Relaxed crystal structures

In3MoS2 (P-6m2), relaxed in r2SCAN+rVV10:
{"group": "P-6m2", "cell": {"a": 3.188, "c": 15.104}, "sites": [["Mo", "1a", 0, 0, 0], ["S", "2h", "1/3", "2/3", 0.1032], ["In", "2h", "1/3", "2/3", 0.3101], ["In", "1f", "2/3", "1/3", 0.5]]}

AgIn2MoS2 (P-6m2), relaxed in r2SCAN+rVV10:
{"group": "P-6m2", "cell": {"a": 3.139, "c": 14.606}, "sites": [["Mo", "1a", 0, 0, 0], ["S", "2h", "1/3", "2/3", 0.1077], ["In", "2h", "1/3", "2/3", 0.3318], ["Ag", "1f", "2/3", "1/3", 0.5]]}

AuIn4Te2 (P-3m1), relaxed in r2SCAN+rVV10:
{"group": "P-3m1", "cell": {"a": 4.795, "c": 10.509}, "sites": [["Au", "1a", 0, 0, 0], ["In", "2d", "1/3", "2/3", 0.0683], ["In", "2c", 0, 0, 0.2634], ["Te", "2d", "1/3", "2/3", 0.3697]]}

AuIn4Te2 (P-3m1), relaxed in r2SCAN+rVV10:
{"group": "P-3m1", "cell": {"a": 4.609, "c": 10.779}, "sites": [["Au", "1a", 0, 0, 0], ["In", "2d", "1/3", "2/3", 0.084], ["In", "2c", 0, 0, 0.2597], ["Te", "2d", "2/3", "1/3", 0.378]]}

InMoS2 (P-3m1), relaxed in r2SCAN+rVV10:
{"group": "P-3m1", "cell": {"a": 3.172, "c": 18.727}, "sites": [["Mo", "2d", "2/3", "1/3", 0.1662], ["S", "2d", "1/3", "2/3", 0.083], ["S", "2d", "1/3", "2/3", 0.2496], ["In", "2d", "1/3", "2/3", 0.4231]]}

InMoS2 (R-3m), relaxed in r2SCAN+rVV10:
{"group": "R-3m", "cell": {"a": 3.168, "c": 56.287}, "sites": [["In", "6c", 0, 0, 0.0274], ["S", "6c", 0, 0, 0.0836], ["S", "6c", 0, 0, 0.1391], ["Mo", "6c", 0, 0, 0.222]]}

In5Nb2S4 (P-3m1), relaxed in r2SCAN:
{"group": "P-3m1", "cell": {"a": 3.339, "c": 25.932}, "sites": [["Nb", "2c", 0, 0, 0.1186], ["S", "2d", "1/3", "2/3", 0.0596], ["S", "2d", "1/3", "2/3", 0.1788], ["In", "2d", "1/3", "2/3", 0.2837], ["In", "2d", "2/3", "1/3", 0.395], ["In", "1b", 0, 0, 0.5]]}

In2TaSe2 (R3m), relaxed in r2SCAN:
{"group": "R3m", "cell": {"a": 3.416, "c": 36.262}, "sites": [["Ta", "3a", 0, 0, 0.3333], ["Se", "3a", 0, 0, 0.0459], ["Se", "3a", 0, 0, 0.954], ["In", "3a", 0, 0, 0.1261], ["In", "3a", 0, 0, 0.874]]}

In3Sn2Mo2S4 (R-3m), relaxed in r2SCAN+rVV10:
{"group": "R-3m", "cell": {"a": 3.178, "c": 82.211}, "sites": [["In", "3a", 0, 0, 0], ["Sn", "6c", 0, 0, 0.0369], ["In", "6c", 0, 0, 0.0733], ["S", "6c", 0, 0, 0.1099], ["S", "6c", 0, 0, 0.1478], ["Mo", "6c", 0, 0, 0.2044]]}

In5Mo2S4 (R-3m), relaxed in r2SCAN:
{"group": "R-3m", "cell": {"a": 3.184, "c": 84.802}, "sites": [["In", "3a", 0, 0, 0], ["In", "6c", 0, 0, 0.0362], ["In", "6c", 0, 0, 0.0724], ["S", "6c", 0, 0, 0.11], ["S", "6c", 0, 0, 0.1467], ["Mo", "6c", 0, 0, 0.2049]]}

Cd2In3Mo2S4 (P-3m1), relaxed in r2SCAN+rVV10:
{"group": "P-3m1", "cell": {"a": 3.175, "c": 26.347}, "sites": [["Mo", "2d", "2/3", "1/3", 0.118], ["S", "2d", "1/3", "2/3", 0.0589], ["S", "2d", "1/3", "2/3", 0.1772], ["In", "2d", "1/3", "2/3", 0.298], ["Cd", "2d", "2/3", "1/3", 0.3999], ["In", "1b", 0, 0, 0.5]]}

NbIn4S2 (P-3m1), relaxed in r2SCAN+rVV10:
{"group": "P-3m1", "cell": {"a": 3.319, "c": 33.833}, "sites": [["Nb", "2c", 0, 0, 0.0879], ["S", "2d", "1/3", "2/3", 0.0425], ["S", "2d", "1/3", "2/3", 0.1342], ["In", "2d", "1/3", "2/3", 0.2127], ["In", "2d", "1/3", "2/3", 0.3031], ["In", "2c", 0, 0, 0.3817], ["In", "2d", "2/3", "1/3", 0.4604]]}

NbIn7S2 (P-3m1), relaxed in r2SCAN:
{"group": "P-3m1", "cell": {"a": 3.335, "c": 50.702}, "sites": [["Nb", "2c", 0, 0, 0.0607], ["S", "2d", "1/3", "2/3", 0.0305], ["S", "2d", "1/3", "2/3", 0.0915], ["In", "2d", "1/3", "2/3", 0.1443], ["In", "2d", "1/3", "2/3", 0.2056], ["In", "2c", 0, 0, 0.2585], ["In", "2d", "2/3", "1/3", 0.3117], ["In", "2d", "1/3", "2/3", 0.3651], ["In", "2c", 0, 0, 0.4191], ["In", "2d", "2/3", "1/3", 0.473]]}

Nb2In11S4 (P-3m1), relaxed in r2SCAN:
{"group": "P-3m1", "cell": {"a": 3.331, "c": 42.575}, "sites": [["Nb", "2c", 0, 0, 0.0721], ["S", "2d", "1/3", "2/3", 0.036], ["S", "2d", "1/3", "2/3", 0.1088], ["In", "2d", "1/3", "2/3", 0.1717], ["In", "2d", "1/3", "2/3", 0.2449], ["In", "2c", 0, 0, 0.3082], ["In", "2d", "2/3", "1/3", 0.3712], ["In", "2d", "1/3", "2/3", 0.4351], ["In", "1b", 0, 0, 0.5]]}

In2SnMoS2 (R-3m), relaxed in r2SCAN+rVV10:
{"group": "R-3m", "cell": {"a": 3.19, "c": 90.564}, "sites": [["In", "6c", 0, 0, 0.0168], ["Sn", "6c", 0, 0, 0.0497], ["In", "6c", 0, 0, 0.0827], ["S", "6c", 0, 0, 0.1154], ["S", "6c", 0, 0, 0.1497], ["Mo", "6c", 0, 0, 0.2008]]}

In2NbS2 (P-6m2), relaxed in r2SCAN+rVV10:
{"group": "P-6m2", "cell": {"a": 3.295, "c": 11.572}, "sites": [["Nb", "1a", 0, 0, 0], ["S", "2h", "1/3", "2/3", 0.1355], ["In", "2h", "1/3", "2/3", 0.3658]]}
